Relaxed structures from a DFT study of the asymmetric 55° grain boundary (-11 7 4 1)/(-3 4 -1 -6) in hcp Ru

They can include metastable forms and reference structures, such as a clean host or a free molecule. Learned potentials proposed many of the starting structures, and made any amorphous part.

A form of the boundary (Ru248), relaxed in r2SCAN:
248
Lattice="8.3278 0 -0.0097 -2.6002 13.4457 0.0029 4.0789 -1.1788 30.4953" pbc="T T T"
Ru 1.883 9.883 0.068
Ru 1.664 7.237 0.185
Ru 2.302 0.111 0.299
Ru -0.524 10.915 0.434
Ru 0.118 3.786 0.531
Ru -0.101 1.142 0.655
Ru 6.261 7.463 0.792
Ru 6.037 4.818 0.883
Ru 4.083 11.137 1.036
Ru 3.849 8.497 1.157
Ru 4.496 1.365 1.27
Ru 1.673 12.167 1.401
Ru 2.313 5.042 1.509
Ru 2.086 2.391 1.618
Ru 0.138 8.715 1.758
Ru -0.094 6.076 1.877
Ru -2.051 12.392 2.009
Ru 6.056 9.747 2.141
Ru 6.69 2.613 2.212
Ru 6.466 -0.028 2.348
Ru 4.508 6.296 2.457
Ru 4.291 3.652 2.6
Ru 2.327 9.973 2.758
Ru 2.111 7.326 2.868
Ru 2.753 0.195 2.988
Ru -0.083 10.996 3.08
Ru 0.555 3.876 3.174
Ru 0.34 1.233 3.339
Ru 6.471 4.899 3.519
Ru 6.689 7.543 3.469
Ru 4.529 11.221 3.725
Ru 4.29 8.582 3.807
Ru 4.943 1.451 3.936
Ru 2.118 12.258 4.081
Ru 2.529 2.487 4.247
Ru 2.749 5.132 4.188
Ru 0.561 8.796 4.389
Ru 0.338 6.165 4.547
Ru -1.61 12.466 4.666
Ru 6.494 9.818 4.844
Ru 7.119 2.698 4.888
Ru 6.905 0.057 4.997
Ru 4.922 6.386 5.075
Ru 4.739 3.737 5.299
Ru 2.756 10.04 5.431
Ru 2.542 7.422 5.52
Ru 3.177 0.275 5.635
Ru 0.345 11.092 5.702
Ru 1.008 3.961 5.782
Ru 0.817 1.319 5.966
Ru 6.912 4.986 6.113
Ru 7.137 7.636 6.202
Ru 5.01 11.325 6.352
Ru 4.715 8.688 6.478
Ru 5.369 1.511 6.639
Ru 2.613 12.359 6.747
Ru 2.988 2.594 6.844
Ru 3.158 5.176 6.902
Ru 0.896 8.882 6.991
Ru 0.874 6.268 7.304
Ru 7.556 2.831 7.436
Ru -1.076 12.656 7.405
Ru 7.393 0.1 7.551
Ru 5.294 6.399 7.618
Ru 6.892 9.997 7.652
Ru 5.044 3.771 8.209
Ru 0.946 11.123 8.213
Ru 1.323 3.84 8.354
Ru 3.649 10.593 8.509
Ru 7.273 5.216 8.569
Ru 4.287 0.075 8.975
Ru 3.095 6.873 8.984
Ru 5.178 8.513 9.002
Ru 7.693 7.735 9.058
Ru 6.349 1.653 9.182
Ru 2.944 2.224 9.292
Ru 1.657 9.004 9.309
Ru 8.899 0.928 9.476
Ru -0.509 12.252 9.897
Ru 0.946 5.661 9.982
Ru 4.085 12.734 10.009
Ru 5.394 6.135 10.094
Ru 3.282 4.603 10.309
Ru 5.698 10.7 10.284
Ru 6.897 3.876 10.504
Ru 1.948 11.353 10.514
Ru 4.797 2.51 10.949
Ru 3.565 9.227 10.873
Ru -0.256 9.805 10.909
Ru 1.068 3.104 10.954
Ru 2.542 0.913 11.381
Ru 1.242 7.712 11.396
Ru 5.93 8.331 11.475
Ru 7.205 1.571 11.56
Ru 7.453 6.206 11.805
Ru 6.104 12.922 11.774
Ru 4.994 0.082 11.925
Ru 3.682 6.807 11.955
Ru 5.193 4.694 12.272
Ru 3.937 11.411 12.273
Ru 1.499 5.343 12.471
Ru 0.179 12.036 12.46
Ru 3.014 3.225 12.766
Ru 1.716 9.949 12.767
Ru 6.333 10.567 12.903
Ru 7.63 3.842 12.951
Ru 9.171 1.724 13.249
Ru 7.863 8.455 13.209
Ru 4.129 9.062 13.394
Ru 5.417 2.335 13.452
Ru 6.941 0.233 13.745
Ru 5.657 6.961 13.721
Ru 3.234 0.852 13.9
Ru 1.938 7.579 13.905
Ru 3.451 5.454 14.219
Ru 2.157 12.181 14.182
Ru 8.07 6.077 14.359
Ru 6.755 12.798 14.368
Ru 1.277 3.948 14.708
Ru -0.037 10.689 14.683
Ru 5.857 4.584 14.849
Ru 4.569 11.305 14.834
Ru 7.39 2.458 15.176
Ru 6.098 9.182 15.164
Ru 3.673 3.084 15.336
Ru 2.381 9.808 15.324
Ru 5.202 0.962 15.666
Ru 3.914 7.683 15.651
Ru 9.808 1.578 15.817
Ru 8.494 8.318 15.792
Ru 3.016 -0.531 16.132
Ru 1.702 6.189 16.141
Ru 7.615 0.086 16.318
Ru 6.32 6.813 16.282
Ru 7.833 4.688 16.595
Ru 6.537 11.415 16.6
Ru 4.114 5.306 16.779
Ru 2.83 12.034 16.755
Ru 4.354 9.931 17.048
Ru 5.642 3.205 17.106
Ru 1.908 3.812 17.291
Ru 0.6 10.543 17.251
Ru 2.141 8.425 17.55
Ru 3.438 1.7 17.597
Ru 8.055 2.318 17.734
Ru 6.757 9.041 17.734
Ru 9.592 0.231 18.04
Ru 8.272 6.924 18.029
Ru 5.834 0.856 18.227
Ru 4.578 7.572 18.228
Ru 6.089 5.46 18.545
Ru 4.777 12.185 18.575
Ru 3.667 -0.656 18.726
Ru 2.318 6.06 18.695
Ru 2.566 10.696 18.94
Ru 3.841 3.936 19.025
Ru 8.529 4.554 19.104
Ru 7.229 11.353 19.119
Ru 8.703 9.163 19.546
Ru 10.028 2.462 19.591
Ru 6.206 3.039 19.627
Ru 4.975 9.757 19.551
Ru 7.823 0.913 19.986
Ru 2.874 8.391 19.996
Ru 4.073 1.567 20.216
Ru 6.489 7.663 20.191
Ru 4.378 6.131 20.406
Ru 5.686 -0.468 20.491
Ru 8.825 6.606 20.518
Ru 10.28 0.015 20.604
Ru 0.872 11.339 21.024
Ru 8.114 3.262 21.191
Ru 6.827 10.043 21.208
Ru 3.422 10.613 21.318
Ru 2.078 4.532 21.442
Ru 4.593 3.753 21.498
Ru 6.676 5.393 21.516
Ru 5.484 12.191 21.525
Ru 2.498 7.051 21.931
Ru 6.122 1.673 21.991
Ru 8.448 8.426 22.146
Ru 8.825 1.144 22.287
Ru 4.727 8.496 22.291
Ru 2.879 2.269 22.848
Ru 4.477 5.868 22.882
Ru 2.378 12.167 22.949
Ru 10.847 -0.389 23.095
Ru 2.215 9.436 23.064
Ru 8.897 5.999 23.196
Ru 8.875 3.384 23.509
Ru 6.614 7.09 23.599
Ru 6.783 9.673 23.656
Ru 7.158 -0.093 23.754
Ru 4.402 10.756 23.861
Ru 5.056 3.579 24.022
Ru 4.761 0.942 24.148
Ru 2.634 4.63 24.298
Ru 2.859 7.28 24.387
Ru 8.954 10.948 24.534
Ru 8.763 8.305 24.718
Ru 9.426 1.174 24.798
Ru 6.594 11.991 24.865
Ru 7.229 4.844 24.98
Ru 7.015 2.226 25.069
Ru 5.032 8.53 25.201
Ru 4.849 5.88 25.425
Ru 2.866 12.209 25.503
Ru 2.652 9.569 25.612
Ru 3.277 2.449 25.656
Ru 11.381 -0.199 25.834
Ru 9.433 6.101 25.953
Ru 9.21 3.47 26.111
Ru 7.022 7.135 26.312
Ru 7.242 9.78 26.253
Ru 7.653 0.009 26.419
Ru 4.828 10.816 26.564
Ru 5.481 3.685 26.694
Ru 5.242 1.045 26.776
Ru 3.082 4.724 27.031
Ru 3.3 7.367 26.981
Ru 9.432 11.034 27.161
Ru 9.216 8.391 27.326
Ru 9.854 1.27 27.42
Ru 7.018 12.072 27.512
Ru 7.66 4.941 27.632
Ru 7.445 2.293 27.742
Ru 5.48 8.615 27.9
Ru 5.264 5.971 28.043
Ru 3.305 12.294 28.152
Ru 3.081 9.654 28.289
Ru 3.715 2.52 28.359
Ru 11.822 -0.125 28.491
Ru 9.865 6.191 28.623
Ru 9.634 3.552 28.742
Ru 7.685 9.876 28.882
Ru 7.458 7.225 28.991
Ru 8.098 0.1 29.099
Ru 5.275 10.902 29.23
Ru 5.922 3.77 29.343
Ru 5.688 1.13 29.464
Ru 3.734 7.448 29.617
Ru 3.51 4.804 29.708
Ru 9.872 11.125 29.845
Ru 9.653 8.481 29.97
Ru 10.295 1.352 30.066
Ru 7.469 12.156 30.201
Ru 8.107 5.03 30.315
Ru 7.888 2.384 30.432

A form of the boundary (Ru248), relaxed in r2SCAN:
248
Lattice="8.3278 0 -0.0021 -2.6002 13.4457 0.0164 -3.6811 -0.6943 30.4824" pbc="T T T"
Ru 1.884 9.88 0.062
Ru 1.663 7.238 0.184
Ru 2.3 0.112 0.3
Ru -0.523 10.912 0.427
Ru 0.117 3.791 0.542
Ru -0.105 1.145 0.666
Ru 6.263 7.459 0.79
Ru 6.035 4.814 0.895
Ru 4.083 11.135 1.026
Ru 3.852 8.493 1.15
Ru 4.494 1.365 1.272
Ru 1.675 12.162 1.391
Ru 2.313 5.043 1.518
Ru 2.084 2.398 1.623
Ru 0.139 8.715 1.756
Ru -0.093 6.077 1.888
Ru -2.055 12.39 2.001
Ru 6.058 9.745 2.128
Ru 6.691 2.612 2.24
Ru 6.465 -0.028 2.351
Ru 4.51 6.296 2.463
Ru 4.283 3.653 2.613
Ru 2.327 9.972 2.747
Ru 2.743 0.196 2.946
Ru 2.11 7.32 2.873
Ru -0.087 11.003 3.068
Ru 0.554 3.878 3.194
Ru 0.344 1.233 3.352
Ru 6.476 4.903 3.533
Ru -1.627 7.542 3.479
Ru 4.532 11.224 3.696
Ru 4.304 8.585 3.796
Ru 4.928 1.45 3.919
Ru 2.107 12.262 4.066
Ru 2.738 5.119 4.207
Ru 2.507 2.478 4.262
Ru 0.567 8.801 4.395
Ru 0.343 6.16 4.558
Ru -1.614 12.471 4.667
Ru -1.834 9.815 4.83
Ru 7.126 2.693 4.911
Ru 6.908 0.069 4.989
Ru 4.928 6.388 5.082
Ru 4.738 3.736 5.278
Ru 2.754 10.043 5.389
Ru 2.559 7.425 5.5
Ru 3.148 0.275 5.633
Ru 0.355 11.083 5.696
Ru 0.991 3.969 5.846
Ru 0.78 1.319 6.04
Ru -1.458 4.932 6.142
Ru -1.171 7.614 6.203
Ru 4.989 11.337 6.292
Ru 4.711 8.707 6.485
Ru 5.398 1.535 6.574
Ru 2.598 12.355 6.689
Ru 2.991 2.581 6.861
Ru 3.215 5.185 6.91
Ru 0.945 8.915 7.008
Ru 1.023 6.345 7.341
Ru -1.172 12.548 7.393
Ru 7.339 0.111 7.62
Ru 5.308 6.458 7.629
Ru -1.38 9.967 7.568
Ru -0.836 2.77 7.689
Ru 3.603 0.355 8.172
Ru 5.16 3.846 8.191
Ru 0.914 11.188 8.221
Ru 1.336 3.832 8.408
Ru -0.948 5.406 8.484
Ru 3.935 10.839 8.55
Ru 3.22 7.005 8.956
Ru 5.357 8.637 8.999
Ru 5.703 1.354 9.159
Ru -0.411 7.895 9.212
Ru 1.969 9.207 9.242
Ru 0.907 1.163 9.367
Ru 3.223 2.553 9.378
Ru 1.139 5.792 9.945
Ru -0.225 12.517 9.969
Ru 5.661 6.362 10.121
Ru 4.496 12.969 10.108
Ru -2.294 10.897 10.177
Ru -1.081 4.121 10.474
Ru 3.566 4.891 10.487
Ru 2.239 11.614 10.471
Ru 3.843 9.482 10.874
Ru 0.074 10.066 10.853
Ru 5.098 2.852 10.998
Ru 1.337 3.346 11.003
Ru 1.547 7.935 11.334
Ru 2.829 1.193 11.403
Ru -0.848 1.798 11.422
Ru -2.109 8.583 11.433
Ru 0.685 -0.255 11.765
Ru -0.593 6.447 11.78
Ru 5.311 0.354 11.875
Ru 3.964 7.085 11.97
Ru 5.503 4.983 12.314
Ru 4.22 11.651 12.28
Ru 1.801 5.585 12.458
Ru 0.489 12.295 12.453
Ru 2.018 10.209 12.721
Ru 3.319 3.476 12.789
Ru -1.693 10.819 12.873
Ru -0.405 4.091 12.965
Ru 1.122 1.97 13.237
Ru -0.167 8.705 13.181
Ru 5.719 2.604 13.449
Ru 4.427 9.33 13.394
Ru -1.088 0.5 13.715
Ru -2.367 7.227 13.712
Ru 3.528 1.104 13.894
Ru 2.224 7.841 13.882
Ru 3.75 5.716 14.213
Ru 2.464 12.441 14.171
Ru 0.036 6.339 14.351
Ru -1.274 13.062 14.352
Ru 1.563 4.221 14.712
Ru 0.253 10.95 14.662
Ru -3.464 11.579 14.815
Ru -2.166 4.843 14.855
Ru -1.926 9.446 15.139
Ru -0.638 2.718 15.181
Ru 3.965 3.342 15.344
Ru 2.677 10.07 15.301
Ru 4.205 7.944 15.627
Ru 5.503 1.209 15.667
Ru 1.786 1.838 15.82
Ru 0.476 8.567 15.77
Ru 3.313 -0.275 16.13
Ru 2.003 6.448 16.131
Ru -0.425 0.346 16.312
Ru -1.711 7.071 16.269
Ru -0.185 4.946 16.6
Ru -1.49 11.683 16.589
Ru 4.406 5.56 16.77
Ru 3.127 12.287 16.767
Ru -3.681 10.183 17.033
Ru -2.389 3.457 17.088
Ru 0.917 10.817 17.245
Ru 2.205 4.082 17.301
Ru 2.444 8.696 17.517
Ru 3.732 1.968 17.609
Ru -1.281 9.311 17.693
Ru 0.021 2.578 17.762
Ru 1.55 0.492 18.029
Ru 0.238 7.203 18.024
Ru -2.182 1.136 18.202
Ru -3.464 7.804 18.168
Ru -1.925 5.702 18.512
Ru -3.273 12.433 18.608
Ru 3.954 -0.403 18.701
Ru 2.632 6.34 18.702
Ru 4.148 4.205 19.049
Ru 0.492 4.852 19.149
Ru 2.887 10.989 19.06
Ru -0.79 11.594 19.08
Ru 0.702 9.441 19.479
Ru -3.059 9.935 19.484
Ru 1.965 2.722 19.629
Ru -1.804 3.305 19.608
Ru -0.201 1.173 20.011
Ru -1.527 7.896 19.995
Ru 3.12 8.666 20.009
Ru 4.332 1.89 20.305
Ru -2.458 -0.182 20.375
Ru -3.622 6.425 20.362
Ru 2.264 0.27 20.513
Ru 0.9 6.996 20.537
Ru -1.185 10.234 21.104
Ru 1.132 11.624 21.115
Ru 0.07 3.58 21.24
Ru 2.45 4.892 21.271
Ru -3.665 11.433 21.324
Ru -3.318 4.15 21.484
Ru -1.181 5.782 21.526
Ru -1.896 1.949 21.932
Ru 2.987 7.382 21.999
Ru 0.702 8.955 22.074
Ru 1.124 1.599 22.262
Ru -3.121 8.941 22.291
Ru -1.564 12.432 22.311
Ru 2.875 10.017 22.793
Ru 3.418 2.82 22.915
Ru -3.269 6.329 22.853
Ru -5.3 12.676 22.862
Ru 3.211 0.239 23.089
Ru 1.015 6.442 23.141
Ru 1.094 3.872 23.475
Ru -1.177 7.602 23.572
Ru -0.952 10.207 23.622
Ru -0.559 0.432 23.793
Ru -3.359 11.253 23.909
Ru -2.672 4.08 23.998
Ru -2.95 1.45 24.191
Ru 3.21 5.173 24.279
Ru 3.497 7.855 24.34
Ru 1.258 11.468 24.443
Ru 1.048 8.818 24.636
Ru 1.684 1.704 24.787
Ru -1.109 12.512 24.85
Ru -0.52 5.362 24.982
Ru -0.715 2.745 25.093
Ru -2.7 9.051 25.205
Ru -2.889 6.399 25.4
Ru -4.869 12.719 25.493
Ru -5.087 10.094 25.571
Ru 3.873 2.972 25.653
Ru 3.652 0.316 25.815
Ru 1.696 6.627 25.924
Ru 1.471 3.986 26.087
Ru -0.468 10.309 26.221
Ru -0.699 7.668 26.276
Ru -0.069 0.525 26.416
Ru -2.889 11.337 26.563
Ru -2.265 4.203 26.686
Ru -2.493 1.563 26.787
Ru -4.437 7.884 26.949
Ru 3.666 5.245 27.003
Ru 1.695 11.554 27.13
Ru 1.485 8.91 27.288
Ru 2.126 1.784 27.414
Ru -0.704 12.591 27.537
Ru -0.071 5.467 27.609
Ru -0.289 2.815 27.735
Ru -2.244 9.134 27.869
Ru -2.471 6.491 28.02
Ru -1.826 -0.63 28.115
Ru -4.652 10.175 28.242
Ru -4.019 3.043 28.354
Ru 4.093 0.397 28.481
Ru 2.131 6.711 28.594
Ru 1.9 4.072 28.726
Ru -0.045 10.389 28.859
Ru -0.274 7.744 28.964
Ru 0.364 0.625 29.091
Ru -2.456 11.422 29.21
Ru -1.813 4.294 29.332
Ru -2.044 1.652 29.456
Ru -3.996 7.973 29.587
Ru -4.224 5.328 29.692
Ru 2.144 11.642 29.817
Ru 1.922 8.996 29.94
Ru 2.561 1.875 30.056
Ru -0.261 12.676 30.182
Ru 0.376 5.549 30.298
Ru 0.155 2.907 30.42

A form of the boundary (Ru248), relaxed in r2SCAN:
248
Lattice="8.3278 0 -0.0003 -2.6002 13.4457 0.0121 -0.7237 -6.5732 30.4739" pbc="T T T"
Ru 3.186 3.159 0.063
Ru 2.96 0.514 0.176
Ru 1.001 6.834 0.298
Ru 0.777 4.194 0.43
Ru -1.185 10.507 0.543
Ru -1.404 7.862 0.662
Ru 7.561 0.74 0.792
Ru 4.736 11.539 0.902
Ru 5.385 4.414 1.035
Ru 5.155 1.777 1.157
Ru 3.197 8.088 1.274
Ru 2.978 5.442 1.402
Ru 1.011 11.757 1.513
Ru 0.786 9.115 1.625
Ru 1.429 1.995 1.749
Ru -1.396 12.794 1.881
Ru -0.751 5.671 2.021
Ru 7.356 3.021 2.121
Ru 5.394 9.337 2.224
Ru 5.164 6.7 2.354
Ru 5.809 -0.428 2.467
Ru 2.993 10.374 2.607
Ru 3.402 0.603 2.817
Ru 3.629 3.25 2.76
Ru 1.454 6.918 2.966
Ru 1.223 4.281 3.078
Ru -0.751 10.597 3.189
Ru -0.965 7.96 3.345
Ru -0.333 0.823 3.464
Ru 5.167 11.615 3.541
Ru 5.836 4.499 3.695
Ru 5.596 1.86 3.804
Ru 3.639 8.176 3.951
Ru 3.431 5.536 4.083
Ru 1.229 9.219 4.249
Ru 1.458 11.842 4.188
Ru 1.859 2.092 4.38
Ru 1.65 -0.561 4.543
Ru -0.323 5.749 4.661
Ru -0.495 3.132 4.805
Ru 5.806 9.422 4.922
Ru 5.605 6.779 5.006
Ru 6.235 -0.357 5.103
Ru 3.424 10.444 5.336
Ru 3.793 0.654 5.421
Ru 4.046 3.331 5.463
Ru 1.912 7.039 5.56
Ru 1.634 4.392 5.768
Ru -0.288 10.679 5.831
Ru -0.471 8.055 5.976
Ru 0.136 0.826 6.148
Ru 5.603 11.689 6.177
Ru 6.208 4.595 6.304
Ru 6.153 1.95 6.435
Ru 4.056 8.254 6.703
Ru 3.896 5.678 6.851
Ru 1.653 9.288 6.88
Ru 1.867 11.954 6.905
Ru 2.181 2.184 6.993
Ru 2.165 -0.475 7.327
Ru -0.128 3.09 7.479
Ru 6.175 6.914 7.536
Ru -2.032 9.564 7.49
Ru 6.62 -0.331 7.701
Ru 4.311 1.182 7.773
Ru 1.011 6.779 7.895
Ru 3.814 10.452 8.206
Ru 2.235 4.445 8.285
Ru 0.058 10.566 8.445
Ru -0.864 5.087 8.523
Ru 0.263 -1.548 8.67
Ru 4.893 3.808 8.656
Ru 0.638 0.978 9.118
Ru 6.518 1.782 9.124
Ru 5.127 8.38 9.302
Ru 3.116 6.767 9.372
Ru 1.628 8.894 9.412
Ru 2.827 2.312 9.5
Ru -0.701 7.626 9.705
Ru 4.384 0.067 9.816
Ru 2.195 -1.161 10.192
Ru 0.919 5.452 10.215
Ru 5.485 5.974 10.165
Ru 6.785 -0.652 10.275
Ru -1.346 3.868 10.645
Ru 4.58 -2.256 10.683
Ru 3.307 4.535 10.692
Ru -2.708 10.565 10.677
Ru 4.843 2.4 11.07
Ru 3.518 9.139 11.095
Ru 1.061 2.999 11.243
Ru -0.195 9.763 11.152
Ru 2.59 0.903 11.61
Ru 1.29 7.6 11.586
Ru 7.24 1.518 11.689
Ru 5.904 8.239 11.735
Ru -0.889 6.15 12.002
Ru 0.455 -0.593 12.051
Ru 3.723 6.75 12.155
Ru 5.025 0.034 12.282
Ru 6.541 -2.084 12.489
Ru 5.26 4.654 12.466
Ru 2.833 -1.459 12.671
Ru 1.513 5.259 12.7
Ru 3.063 3.16 13.007
Ru 1.74 9.882 12.986
Ru -0.676 3.781 13.181
Ru -1.971 10.491 13.162
Ru -0.439 8.391 13.44
Ru 0.842 1.658 13.476
Ru 5.478 2.278 13.617
Ru 4.15 8.992 13.645
Ru 5.67 6.881 13.944
Ru 7.002 0.16 13.975
Ru 3.261 0.783 14.138
Ru 1.969 7.504 14.115
Ru 3.49 5.386 14.423
Ru 4.782 -1.337 14.467
Ru 1.069 -0.717 14.596
Ru -0.247 6.013 14.585
Ru 2.608 -2.843 14.928
Ru 1.301 3.876 14.925
Ru 7.211 -2.218 15.082
Ru 5.906 4.504 15.079
Ru -0.903 2.395 15.401
Ru -2.208 9.118 15.398
Ru 3.702 3.024 15.555
Ru 2.395 9.743 15.552
Ru 5.25 0.887 15.895
Ru 3.933 7.617 15.884
Ru 0.221 8.237 16.013
Ru 1.513 1.514 16.057
Ru 1.742 6.117 16.341
Ru 3.034 -0.604 16.365
Ru -0.667 0.019 16.536
Ru -1.999 6.74 16.505
Ru 0.852 -2.092 16.835
Ru -0.476 4.622 16.863
Ru 5.442 -1.492 17.04
Ru 4.161 5.242 17.004
Ru 6.974 -3.591 17.318
Ru 5.678 3.119 17.299
Ru 3.263 -2.982 17.494
Ru 1.94 3.74 17.473
Ru 3.49 1.641 17.78
Ru 2.17 8.359 17.809
Ru -0.257 2.246 18.014
Ru -1.538 8.984 17.991
Ru -0.022 6.866 18.197
Ru 1.28 0.15 18.324
Ru 4.548 7.493 18.428
Ru 5.892 0.75 18.478
Ru -0.901 -1.339 18.745
Ru -2.238 5.382 18.791
Ru 3.713 -0.7 18.894
Ru 2.413 5.997 18.87
Ru 3.941 3.9 19.237
Ru 5.198 -2.863 19.327
Ru 1.485 -2.239 19.384
Ru 0.16 4.5 19.409
Ru 7.711 -3.665 19.802
Ru 1.696 2.365 19.788
Ru 6.349 3.032 19.835
Ru 0.423 9.156 19.797
Ru -1.782 7.552 20.204
Ru -0.482 0.925 20.315
Ru 4.084 1.448 20.265
Ru 2.808 8.061 20.287
Ru 0.619 6.833 20.664
Ru 5.704 -0.726 20.775
Ru 2.176 4.588 20.979
Ru 3.374 -1.994 21.068
Ru 1.887 0.133 21.107
Ru -0.124 -1.48 21.178
Ru -1.515 5.118 21.355
Ru 4.365 5.922 21.362
Ru 0.11 3.092 21.824
Ru 4.74 8.448 21.81
Ru 4.945 -3.666 22.034
Ru 5.867 1.813 21.957
Ru 2.768 2.455 22.194
Ru 1.189 -3.552 22.273
Ru 3.991 0.121 22.585
Ru 0.692 5.718 22.706
Ru -1.617 7.23 22.779
Ru -1.172 -0.014 22.944
Ru 7.035 -2.664 22.99
Ru 5.13 3.81 23.001
Ru 2.838 7.375 23.153
Ru 2.822 4.716 23.487
Ru 3.136 -5.054 23.575
Ru 3.349 -2.388 23.6
Ru 1.107 1.221 23.629
Ru 0.947 -1.354 23.777
Ru -1.15 4.95 24.044
Ru -1.205 2.305 24.176
Ru -0.6 -4.789 24.303
Ru 4.867 6.074 24.332
Ru 5.474 -1.155 24.503
Ru 5.291 -3.779 24.649
Ru 3.369 2.508 24.712
Ru 3.091 -0.139 24.92
Ru 0.957 3.569 25.017
Ru 1.579 -3.544 25.144
Ru 1.21 6.246 25.059
Ru -1.232 7.257 25.377
Ru -0.602 0.121 25.474
Ru -0.803 -2.522 25.557
Ru 5.498 3.768 25.675
Ru 5.326 1.151 25.819
Ru 3.353 7.461 25.936
Ru 3.144 4.808 26.1
Ru 3.774 -2.319 26.231
Ru 3.545 -4.942 26.292
Ru 1.572 1.364 26.396
Ru 1.364 -1.276 26.529
Ru -0.593 5.04 26.676
Ru -0.833 2.4 26.785
Ru -0.164 -4.715 26.939
Ru 5.336 6.077 27.016
Ru 5.968 -1.06 27.135
Ru 5.754 -3.697 27.29
Ru 3.78 2.619 27.402
Ru 3.549 -0.018 27.514
Ru 1.374 3.65 27.719
Ru 1.601 6.297 27.663
Ru 2.01 -3.474 27.873
Ru -0.806 7.328 28.013
Ru -0.161 0.2 28.126
Ru -0.391 -2.437 28.256
Ru -2.353 3.879 28.358
Ru 5.754 1.229 28.459
Ru 6.399 -5.894 28.599
Ru 3.574 4.905 28.731
Ru 4.217 -2.215 28.855
Ru 3.992 -4.857 28.967
Ru 2.025 1.458 29.077
Ru 1.806 -1.188 29.206
Ru -0.152 5.123 29.323
Ru -0.382 2.485 29.445
Ru 0.267 -4.639 29.578
Ru -2.558 6.16 29.688
Ru 6.407 -0.962 29.818
Ru 6.188 -3.607 29.936
Ru 4.226 2.705 30.05
Ru 4.002 0.066 30.182
Ru 2.043 6.386 30.303
Ru 1.817 3.741 30.417
